Relaxed structures from a DFT study of interstitial H near the interface of orthorhombic HfO2(100) on amorphous SiO2

They can include metastable forms and reference structures, such as a clean host or a free molecule. Learned potentials proposed many of the starting structures, and made any amorphous part.

A periodic cell (HHf50O174Si37, net moment 1 μB), relaxed in r2SCAN:
262
Lattice="11.2608 0 0 0.0512 11.2991 0 0 0 25.829" pbc="T T T"
O 9.655 7.959 0.011
O 11.173 10.206 0.038
O 6.889 0.949 0.157
O 2.873 6.007 0.153
O 4.925 7.644 0.221
O 7.246 8.815 0.242
O 9.356 1.916 0.269
O 0.362 6.769 0.329
O 4.911 4.22 0.371
O 2.476 10.922 0.363
Hf 9.085 4.091 0.95
Hf 2.327 1.823 1.039
Hf 1.121 4.991 1.016
Hf 3.551 9.279 1.083
Hf 5.854 2.739 1.214
Hf 11.244 8.566 1.205
Hf 4.612 5.871 1.312
Hf 6.838 10.615 1.296
Hf 10.422 0.599 1.436
Hf 8.197 7.366 1.397
O 4.179 1.583 1.741
O 8.799 10.678 1.76
O 10.882 3.681 1.854
O 6.55 6.224 1.885
O 1.854 8.416 1.886
O 7.682 3.308 2.401
O 5.274 10.034 2.393
O 0.934 1.077 2.454
O 2.006 3.354 2.474
O 3.109 5.543 2.606
O 8.852 5.583 2.571
O 9.871 7.902 2.564
O 6.441 0.997 2.703
O 4.141 7.846 2.654
O 11.015 10.176 2.685
O 0.683 6.117 2.94
O 5.245 4.052 2.986
O 7.459 8.691 2.953
O 2.996 10.678 3.017
O 9.759 1.603 3.112
Hf 4.586 0.509 3.579
Hf 0.231 2.839 3.635
Hf 7.011 5.073 3.608
Hf 2.402 7.291 3.613
Hf 9.244 9.667 3.712
Hf 7.892 1.815 3.987
Hf 3.42 4.056 3.998
Hf 10.234 6.282 4.021
Hf 5.623 8.552 3.955
Hf 1.259 10.821 3.994
O 3.479 1.96 4.452
O 10.284 4.22 4.521
O 5.793 6.491 4.476
O 1.236 8.739 4.503
O 8.055 11.055 4.516
O 0.497 1.275 5.019
O 7.246 3.552 5.04
O 9.51 8.073 5.049
O 5.032 10.318 5.006
O 2.734 5.799 5.095
O 1.653 3.532 5.221
O 8.415 5.8 5.199
O 3.911 8.05 5.241
O 6.138 1.293 5.294
O 10.662 10.333 5.256
O 9.111 2.018 5.745
O 4.639 4.24 5.72
O 0.161 6.504 5.725
O 6.905 8.785 5.675
O 2.446 11.037 5.728
Hf 2.288 1.794 6.265
Hf 9.05 4.067 6.278
Hf 4.548 6.318 6.258
Hf 0.062 8.593 6.263
Hf 6.814 10.855 6.256
Hf 10.305 0.631 6.598
Hf 5.823 2.864 6.644
Hf 1.347 5.107 6.645
Hf 8.07 7.393 6.58
Hf 3.634 9.636 6.603
O 6.385 6.195 7.105
O 1.902 8.513 7.126
O 4.102 1.723 7.178
O 10.881 3.949 7.159
O 8.626 10.777 7.154
O 0.821 1.127 7.581
O 9.852 7.922 7.626
O 5.391 10.196 7.637
O 7.597 3.418 7.7
O 3.135 5.634 7.673
O 8.736 5.656 7.817
O 4.258 7.935 7.839
O 10.986 10.166 7.803
O 6.492 1.147 7.94
O 1.976 3.369 7.912
O 0.755 6.228 8.343
O 7.489 8.514 8.33
O 9.727 1.726 8.419
O 5.228 3.928 8.419
O 3.062 10.764 8.372
Hf 4.718 0.633 8.936
Hf 0.174 2.868 8.927
Hf 6.912 5.191 8.891
Hf 2.492 7.395 8.858
Hf 9.178 9.697 8.857
Hf 1.21 10.781 9.128
Hf 10.158 6.394 9.164
Hf 7.888 1.912 9.326
Hf 3.405 4.019 9.329
Hf 5.671 8.664 9.276
O 1.2 8.723 9.641
O 5.663 6.564 9.673
O 10.262 4.322 9.81
O 8.211 11.203 9.931
O 3.503 1.942 9.964
O 0.614 1.214 10.093
O 2.71 5.809 10.236
O 9.552 8.135 10.214
O 5.122 10.425 10.237
O 10.653 10.338 10.334
O 7.261 3.696 10.389
O 8.366 5.949 10.375
O 3.858 8.161 10.512
O 6.141 1.445 10.592
O 1.582 3.525 10.599
O 4.619 4.278 11.041
O 11.249 6.537 11.004
O 6.956 8.907 10.953
O 9.096 2.19 11.139
O 2.24 10.806 11.102
Hf 4.437 6.375 11.421
Hf 0.123 8.634 11.415
Hf 2.162 1.546 11.488
Hf 9.001 4.255 11.47
Hf 6.705 10.919 11.638
Hf 9.953 0.407 11.656
Hf 1.223 5.253 11.829
Hf 8.204 7.531 11.823
Hf 5.887 3.035 12.085
O 6.355 6.324 12.139
O 1.813 8.204 12.281
Hf 3.34 9.47 12.274
O 10.809 3.975 12.49
O 0.282 1.471 12.6
O 8.44 11.021 12.556
O 3.003 5.784 12.808
O 3.471 0.996 12.925
O 9.868 8.155 12.865
O 10.974 10.286 12.908
O 8.76 5.78 12.96
O 6.088 1.252 13.099
O 4.6 7.711 13.143
O 5.171 10.341 13.053
O 1.9 3.267 13.228
O 7.456 3.776 13.201
Si 0.285 2.868 13.39
O 7.275 8.23 13.534
O 4.542 3.405 13.573
Si 6.081 7.191 13.553
Si 4.786 0.5 13.749
O 0.793 5.832 13.756
Si 10.321 9.256 13.994
Si 7.802 5.125 14.12
O 2.724 9.845 14.151
Si 2.274 6.102 14.298
Si 3.159 3.49 14.359
O 6.463 5.971 14.599
O 0.326 8.698 14.814
O 11.023 2.695 14.859
O 9.194 9.605 15.104
O 2.879 4.863 15.156
O 2.556 7.416 15.168
Si 1.901 8.903 15.155
O 4.756 0.667 15.378
O 2.838 2.325 15.447
O 8.695 4.963 15.454
O 0.402 0.29 15.957
Si 11.049 1.76 16.175
Si 4.086 1.817 16.339
O 9.503 7.345 16.405
O 5.022 3.154 16.503
O 9.492 1.562 16.564
Si 9.205 8.935 16.595
Si 9.4 5.759 16.687
O 1.831 9.505 16.68
O 10.796 5.004 17.022
Si 0.599 10.451 17.129
O 0.568 2.615 17.304
O 7.47 3.086 17.251
O 7.779 9.136 17.392
O 10.445 9.657 17.378
Si 6.015 3.592 17.701
Si 8.661 2.17 17.803
O 3.672 1.387 17.856
Si 11.055 3.801 18.092
O 6.077 5.165 18.11
O 8.619 5.567 18.075
O 0.938 11.275 18.486
O 8.009 0.949 18.622
O 9.694 3.091 18.662
Si 7.072 8.902 18.862
O 5.551 2.766 19.012
Si 7.324 5.802 18.971
O 5.458 9.059 19.15
Si 4.252 1.858 19.316
O 0.676 4.317 19.316
O 7.299 7.371 19.274
O 1.258 6.906 19.665
Si 8.42 0.095 19.925
O 7.805 9.928 19.876
O 10.003 0.004 20.011
Si 0.339 10.948 19.951
O 4.732 0.561 20.127
O 0.524 9.37 20.112
Si 1.16 5.436 20.341
O 3.289 2.669 20.364
O 7.467 5.048 20.387
O 3.073 8.735 20.384
Si 1.541 8.229 20.565
Si 4.684 8.782 20.572
O 2.638 5.117 20.886
O 1.003 0.489 21.121
O 7.944 0.909 21.209
O 5.086 4.36 21.18
O 5.18 7.425 21.308
Si 3.572 3.924 21.389
O 0.185 5.5 21.638
Si 4.71 0.182 21.704
Si 6.59 4.62 21.671
O 5.076 9.91 21.675
O 1.093 7.91 22.093
O 7.225 3.267 22.257
O 3.282 0.444 22.36
Si 7.252 1.672 22.413
Si 1.71 0.657 22.546
O 5.757 1.066 22.563
O 6.503 5.778 22.802
Si 0.459 6.59 22.814
Si 5.455 7.017 22.858
O 3.373 3.705 22.998
O 1.43 2.12 23.196
O 4.076 6.676 23.611
O 1.25 10.866 23.641
O 8.155 1.388 23.728
O 10.363 6.74 23.668
O 6.152 8.222 23.712
O 1.619 6.163 23.838
Si 2.526 2.906 24.117
Si 2.818 6.939 24.634
O 3.442 1.772 24.909
H 4.473 1.928 25.087
O 2.642 8.471 25.125
Si 7.982 1.874 25.237
Si 5.859 8.672 25.218
Si 1.158 11.035 25.232
Si 10.163 6.411 25.26
O 1.931 3.538 25.521
O 10.674 4.777 25.526
O 7.46 3.369 25.569
O 5.199 10.098 25.617
O 0.613 1.213 25.739
O 8.611 5.865 25.8

A periodic cell (HHf50O174Si37, net moment 1 μB), relaxed in r2SCAN:
262
Lattice="11.2608 0 0 0.0512 11.2991 0 0 0 25.829" pbc="T T T"
O 2.889 5.978 0.15
O 9.65 7.968 0.051
O 11.238 10.209 0.059
O 2.593 10.899 0.085
O 6.73 0.993 0.194
O 9.293 1.873 0.238
O 4.966 7.586 0.241
O 0.373 6.794 0.286
O 7.258 8.804 0.256
O 4.821 4.051 0.382
Hf 9.095 4.083 0.894
Hf 2.349 1.962 1.017
Hf 1.086 5.01 0.98
Hf 3.606 9.136 1.084
Hf 11.226 8.556 1.218
Hf 4.618 5.761 1.291
Hf 6.837 10.576 1.323
Hf 5.885 2.744 1.356
Hf 10.422 0.656 1.46
Hf 8.176 7.308 1.474
O 8.803 10.762 1.746
O 4.176 1.583 1.757
O 10.918 3.59 1.768
O 6.557 6.119 1.808
O 1.862 8.418 1.853
O 0.981 1.103 2.434
O 7.663 3.288 2.41
O 5.237 10.025 2.37
O 2.022 3.421 2.459
O 8.991 5.461 2.465
O 3.161 5.559 2.635
O 4.152 7.828 2.645
O 9.872 7.926 2.597
O 6.419 0.988 2.749
O 11.009 10.212 2.671
O 0.683 6.125 2.906
O 7.431 8.87 2.883
O 5.262 4.046 2.963
O 2.97 10.668 2.954
O 9.772 1.63 3.129
Hf 4.541 0.484 3.568
Hf 0.243 2.866 3.624
Hf 7.093 5.157 3.601
Hf 2.391 7.285 3.607
Hf 9.246 9.704 3.704
Hf 7.889 1.835 4.02
Hf 3.442 4.073 4.019
Hf 10.19 6.31 4.004
Hf 5.645 8.548 3.959
Hf 1.26 10.844 3.977
O 3.488 1.973 4.439
O 10.303 4.221 4.512
O 5.777 6.499 4.473
O 1.24 8.755 4.479
O 8.082 11.086 4.542
O 0.511 1.3 5.005
O 5.05 10.323 4.993
O 7.264 3.583 5.053
O 2.734 5.818 5.099
O 9.498 8.116 5.059
O 1.676 3.549 5.214
O 8.464 5.794 5.226
O 3.913 8.068 5.229
O 10.684 10.354 5.248
O 6.164 1.311 5.324
O 4.645 4.253 5.723
O 0.165 6.525 5.694
O 6.914 8.789 5.659
O 2.477 11.057 5.691
O 9.123 2.03 5.753
Hf 0.068 8.604 6.246
Hf 2.301 1.811 6.259
Hf 9.067 4.069 6.287
Hf 4.559 6.336 6.253
Hf 6.826 10.868 6.261
Hf 10.318 0.641 6.594
Hf 5.844 2.885 6.645
Hf 1.348 5.129 6.635
Hf 8.085 7.407 6.582
Hf 3.642 9.647 6.592
O 6.397 6.205 7.1
O 1.909 8.53 7.114
O 4.113 1.74 7.172
O 10.9 3.963 7.157
O 8.637 10.791 7.158
O 0.835 1.135 7.567
O 9.867 7.932 7.626
O 5.396 10.207 7.629
O 7.614 3.429 7.711
O 3.14 5.647 7.667
O 8.744 5.67 7.824
O 4.267 7.949 7.83
O 10.995 10.177 7.796
O 6.503 1.157 7.949
O 1.987 3.381 7.906
O 0.762 6.245 8.331
O 7.497 8.532 8.32
O 9.741 1.739 8.417
O 5.239 3.944 8.419
O 3.069 10.779 8.357
Hf 2.5 7.405 8.849
Hf 4.725 0.647 8.929
Hf 0.187 2.88 8.924
Hf 6.922 5.204 8.891
Hf 9.193 9.709 8.855
Hf 1.22 10.789 9.12
Hf 10.167 6.406 9.162
Hf 7.9 1.923 9.328
Hf 3.414 4.031 9.322
Hf 5.678 8.677 9.271
O 1.208 8.731 9.634
O 5.672 6.579 9.67
O 10.272 4.331 9.807
O 8.231 11.214 9.938
O 3.514 1.954 9.962
O 0.631 1.223 10.08
O 2.717 5.821 10.23
O 9.557 8.145 10.211
O 5.13 10.437 10.229
O 10.666 10.347 10.329
O 7.268 3.705 10.387
O 8.375 5.958 10.375
O 3.865 8.172 10.506
O 6.152 1.454 10.594
O 1.591 3.535 10.595
O 6.962 8.916 10.948
O 4.625 4.29 11.038
O 11.259 6.546 10.999
O 9.105 2.2 11.139
O 2.25 10.813 11.093
Hf 4.443 6.384 11.416
Hf 0.132 8.642 11.409
Hf 2.168 1.554 11.48
Hf 9.007 4.264 11.468
Hf 6.71 10.927 11.637
Hf 9.95 0.41 11.651
Hf 1.23 5.26 11.825
Hf 8.208 7.537 11.819
Hf 5.89 3.041 12.079
O 6.361 6.328 12.136
O 1.821 8.21 12.275
Hf 3.346 9.478 12.267
O 10.815 3.983 12.485
O 0.286 1.476 12.587
O 8.442 11.03 12.561
O 3.009 5.789 12.804
O 3.473 0.997 12.92
O 9.876 8.156 12.856
O 10.975 10.29 12.903
O 8.765 5.786 12.959
O 5.176 10.345 13.047
O 6.088 1.258 13.1
O 4.606 7.715 13.14
O 1.902 3.271 13.225
O 7.46 3.779 13.193
Si 0.287 2.87 13.383
O 7.279 8.236 13.53
O 4.544 3.409 13.569
Si 6.087 7.194 13.55
Si 4.787 0.502 13.745
O 0.799 5.838 13.753
Si 10.323 9.256 13.985
Si 7.807 5.124 14.115
O 2.728 9.85 14.145
Si 2.281 6.106 14.294
Si 3.161 3.494 14.354
O 6.473 5.975 14.598
O 11.011 2.693 14.847
O 0.33 8.701 14.806
Si 1.906 8.906 15.146
O 9.19 9.591 15.092
O 2.885 4.867 15.152
O 2.562 7.42 15.163
O 4.747 0.658 15.375
O 2.837 2.328 15.438
O 8.701 4.941 15.445
O 0.386 0.282 15.921
Si 11.046 1.756 16.162
Si 4.075 1.808 16.335
O 9.503 7.325 16.39
O 5.027 3.13 16.511
O 9.495 1.553 16.572
Si 9.198 8.913 16.578
Si 9.405 5.74 16.676
O 1.827 9.511 16.67
O 10.804 4.996 17.023
Si 0.579 10.446 17.096
O 0.576 2.61 17.286
O 7.475 3.055 17.279
O 7.772 9.106 17.379
O 10.435 9.641 17.361
Si 6.014 3.551 17.72
O 3.64 1.381 17.847
Si 8.677 2.152 17.824
Si 11.071 3.791 18.09
O 6.07 5.124 18.127
O 8.615 5.541 18.056
O 0.888 11.293 18.444
O 8.042 0.929 18.653
O 9.715 3.079 18.67
Si 7.077 8.867 18.851
O 5.546 2.705 19.019
Si 7.328 5.768 18.964
O 5.467 9.028 19.15
Si 4.224 1.826 19.313
O 0.696 4.306 19.313
O 7.303 7.336 19.265
O 1.297 6.884 19.674
Si 8.425 0.051 19.948
O 7.814 9.887 19.866
Si 0.344 10.941 19.92
O 4.647 0.499 20.109
O 0.586 9.371 20.077
O 10.055 11.243 20.066
O 3.292 2.648 20.38
O 7.489 5.011 20.376
Si 1.171 5.417 20.355
O 3.104 8.708 20.401
Si 1.569 8.216 20.562
Si 4.712 8.755 20.581
O 2.628 5.078 20.941
O 1.028 0.534 21.036
O 7.923 0.833 21.243
O 5.095 4.351 21.163
O 5.209 7.397 21.316
Si 3.589 3.892 21.416
O 0.168 5.512 21.629
Si 4.666 0.146 21.692
Si 6.604 4.585 21.654
O 5.103 9.89 21.68
O 1.094 7.917 22.087
O 7.233 3.227 22.235
O 3.24 0.352 22.382
Si 7.205 1.634 22.407
Si 1.679 0.696 22.482
O 5.69 1.082 22.518
O 6.539 5.736 22.794
Si 0.459 6.597 22.807
Si 5.486 6.968 22.858
O 3.444 3.639 23.021
O 1.431 2.161 23.123
O 4.115 6.596 23.614
O 1.118 10.927 23.561
O 10.367 6.778 23.662
O 6.174 8.171 23.718
O 8.04 1.34 23.764
O 1.629 6.146 23.813
Si 2.557 2.842 24.122
Si 2.844 6.886 24.609
O 3.324 1.697 24.96
O 2.713 8.419 25.093
Si 1.082 11.092 25.143
Si 10.137 6.446 25.25
Si 5.89 8.626 25.223
H 3.215 0.088 25.34
Si 7.883 1.851 25.264
O 1.915 3.578 25.48
O 10.664 4.803 25.509
O 7.385 3.354 25.613
O 5.186 10.041 25.602
O 0.63 1.236 25.753
O 8.596 5.873 25.756

A periodic cell (HHf50O174Si37, net moment 1 μB), relaxed in r2SCAN:
262
Lattice="11.2608 0 0 0.0512 11.2991 0 0 0 25.829" pbc="T T T"
O 11.143 10.234 0.039
O 2.866 6 0.132
O 9.623 7.974 0.058
O 6.732 1.009 0.211
O 4.918 7.622 0.218
O 9.281 1.894 0.258
O 0.351 6.808 0.298
O 7.231 8.803 0.261
O 4.829 4.085 0.413
O 2.432 10.911 0.385
H 4.394 0.85 0.758
Hf 2.235 1.919 0.916
Hf 9.122 4.095 0.896
Hf 1.093 5.028 0.971
Hf 3.516 9.257 1.081
Hf 11.212 8.59 1.203
Hf 4.599 5.828 1.266
Hf 6.844 10.561 1.336
Hf 5.964 2.821 1.356
Hf 10.411 0.641 1.451
O 4.222 1.42 1.536
Hf 8.17 7.307 1.479
O 10.941 3.598 1.765
O 6.541 6.117 1.817
O 8.793 10.763 1.766
O 1.831 8.403 1.884
O 0.945 1.097 2.444
O 7.698 3.32 2.42
O 2.071 3.377 2.426
O 5.251 10.062 2.406
O 8.996 5.475 2.465
O 3.181 5.568 2.633
O 4.141 7.866 2.646
O 9.874 7.927 2.598
O 11.004 10.207 2.682
O 6.391 1.057 2.751
O 0.695 6.094 2.924
O 7.426 8.865 2.881
O 5.271 3.974 2.991
O 2.998 10.671 3.031
O 9.764 1.638 3.132
Hf 0.258 2.86 3.614
Hf 7.097 5.158 3.612
Hf 2.399 7.296 3.61
Hf 4.595 0.447 3.658
Hf 9.247 9.696 3.716
Hf 7.899 1.834 4.025
Hf 3.443 4.071 4.004
Hf 10.206 6.303 4.003
Hf 5.638 8.526 3.957
Hf 1.259 10.846 3.981
O 3.496 1.965 4.382
O 10.302 4.209 4.511
O 5.76 6.482 4.471
O 1.242 8.757 4.499
O 8.062 11.081 4.533
O 0.513 1.3 5.013
O 5.056 10.303 5.024
O 7.264 3.574 5.061
O 2.735 5.814 5.103
O 9.504 8.107 5.065
O 1.685 3.541 5.203
O 8.466 5.79 5.226
O 3.916 8.062 5.242
O 6.146 1.29 5.33
O 10.677 10.354 5.257
O 4.638 4.24 5.729
O 0.165 6.52 5.705
O 6.921 8.78 5.661
O 2.482 11.062 5.709
O 9.116 2.019 5.765
Hf 2.301 1.808 6.257
Hf 9.072 4.064 6.289
Hf 4.554 6.325 6.26
Hf 0.068 8.602 6.252
Hf 6.838 10.855 6.28
Hf 10.327 0.641 6.604
Hf 5.845 2.881 6.648
Hf 1.353 5.124 6.635
Hf 8.09 7.401 6.587
Hf 3.634 9.638 6.611
O 6.399 6.199 7.1
O 1.908 8.525 7.127
O 4.114 1.729 7.165
O 10.905 3.953 7.156
O 8.647 10.786 7.161
O 0.847 1.137 7.574
O 9.869 7.931 7.635
O 5.397 10.201 7.638
O 7.617 3.426 7.716
O 3.141 5.643 7.675
O 8.749 5.666 7.826
O 4.265 7.943 7.842
O 11.001 10.179 7.804
O 1.992 3.379 7.905
O 6.508 1.151 7.951
O 0.763 6.237 8.336
O 7.499 8.532 8.324
O 9.747 1.736 8.424
O 5.24 3.937 8.42
O 3.072 10.771 8.371
Hf 4.728 0.645 8.934
Hf 0.193 2.88 8.928
Hf 6.925 5.201 8.894
Hf 2.499 7.401 8.86
Hf 9.197 9.706 8.864
Hf 1.224 10.786 9.132
Hf 10.171 6.404 9.169
Hf 7.903 1.923 9.334
Hf 3.415 4.03 9.326
Hf 5.68 8.674 9.278
O 1.208 8.729 9.645
O 5.675 6.575 9.673
O 10.272 4.329 9.81
O 8.232 11.213 9.94
O 3.514 1.952 9.961
O 0.631 1.222 10.086
O 2.718 5.819 10.237
O 9.56 8.144 10.219
O 5.134 10.437 10.234
O 10.668 10.346 10.338
O 7.27 3.706 10.393
O 8.377 5.958 10.379
O 3.868 8.171 10.514
O 6.154 1.455 10.595
O 1.593 3.535 10.595
O 4.627 4.289 11.04
O 11.26 6.545 11.006
O 6.965 8.916 10.953
O 9.105 2.2 11.145
O 2.251 10.814 11.102
Hf 4.446 6.384 11.422
Hf 0.132 8.641 11.42
Hf 2.171 1.555 11.486
Hf 9.009 4.265 11.474
Hf 6.712 10.929 11.641
Hf 9.955 0.412 11.658
Hf 1.233 5.26 11.832
Hf 8.21 7.539 11.826
Hf 5.894 3.045 12.085
O 6.362 6.332 12.141
O 1.822 8.211 12.284
Hf 3.347 9.478 12.28
O 10.817 3.984 12.489
O 0.291 1.479 12.594
O 8.445 11.03 12.563
O 3.011 5.793 12.81
O 3.478 1.004 12.922
O 9.875 8.161 12.866
O 10.977 10.293 12.911
O 8.767 5.788 12.964
O 6.094 1.262 13.101
O 4.607 7.72 13.146
O 5.178 10.35 13.053
O 1.903 3.279 13.226
O 7.463 3.784 13.202
Si 0.289 2.873 13.389
O 7.28 8.239 13.535
O 4.545 3.415 13.569
Si 6.087 7.199 13.556
Si 4.792 0.509 13.749
O 0.8 5.842 13.757
Si 10.322 9.263 13.996
Si 7.808 5.131 14.123
O 2.726 9.855 14.153
Si 2.281 6.113 14.3
Si 3.163 3.502 14.357
O 6.47 5.978 14.602
O 0.328 8.705 14.815
O 11.01 2.698 14.852
O 9.19 9.608 15.1
O 2.886 4.874 15.156
O 2.559 7.427 15.171
Si 1.903 8.914 15.157
O 4.755 0.674 15.377
O 2.835 2.333 15.436
O 8.699 4.964 15.457
O 0.389 0.298 15.943
Si 11.037 1.768 16.172
Si 4.079 1.824 16.333
O 9.492 7.349 16.406
O 5.016 3.159 16.5
O 9.482 1.565 16.571
Si 9.195 8.94 16.592
Si 9.396 5.765 16.693
O 1.826 9.521 16.679
O 10.793 5.017 17.036
Si 0.586 10.463 17.119
O 0.559 2.626 17.297
O 7.463 3.09 17.255
O 7.77 9.144 17.39
O 10.437 9.663 17.369
Si 6.005 3.592 17.704
O 3.651 1.396 17.844
Si 8.652 2.176 17.811
Si 11.05 3.806 18.098
O 6.064 5.165 18.113
O 8.607 5.57 18.075
O 0.856 0 18.472
O 7.996 0.964 18.64
O 9.688 3.097 18.665
Si 7.056 8.907 18.856
O 5.539 2.757 19.007
Si 7.311 5.806 18.971
O 5.441 9.057 19.138
Si 4.23 1.859 19.306
O 0.667 4.311 19.329
O 7.287 7.376 19.268
O 1.265 6.894 19.662
Si 8.4 0.097 19.937
O 7.773 9.937 19.877
Si 0.317 10.938 19.932
O 10.031 11.279 20.014
O 4.69 0.548 20.105
O 0.517 9.357 20.05
O 3.275 2.674 20.355
O 7.456 5.053 20.388
Si 1.146 5.432 20.355
O 3.063 8.738 20.376
Si 1.531 8.231 20.543
Si 4.673 8.788 20.565
O 2.612 5.106 20.922
O 0.98 0.464 21.105
O 7.94 0.903 21.235
O 5.071 4.365 21.172
O 5.173 7.434 21.305
Si 3.56 3.912 21.401
O 0.151 5.53 21.635
Si 4.668 0.184 21.687
Si 6.572 4.625 21.668
O 5.064 9.917 21.666
O 1.067 7.94 22.073
O 3.243 0.426 22.346
O 7.212 3.274 22.259
Si 7.207 1.677 22.408
Si 1.674 0.671 22.531
O 5.707 1.093 22.525
O 6.49 5.784 22.8
Si 0.431 6.627 22.804
Si 5.446 7.026 22.853
O 3.385 3.668 23.002
O 1.383 2.154 23.117
O 4.067 6.672 23.604
O 1.212 10.891 23.639
O 10.34 6.799 23.663
O 6.131 8.232 23.716
O 8.043 1.377 23.765
O 1.596 6.194 23.82
Si 2.505 2.86 24.098
Si 2.806 6.944 24.613
O 3.271 1.735 24.949
O 2.646 8.471 25.121
Si 5.853 8.665 25.231
Si 1.136 11.049 25.228
Si 7.884 1.861 25.27
Si 10.121 6.461 25.251
O 1.843 3.596 25.451
O 10.66 4.821 25.505
O 7.385 3.37 25.628
O 5.183 10.091 25.644
O 0.567 1.236 25.726
O 8.585 5.873 25.759
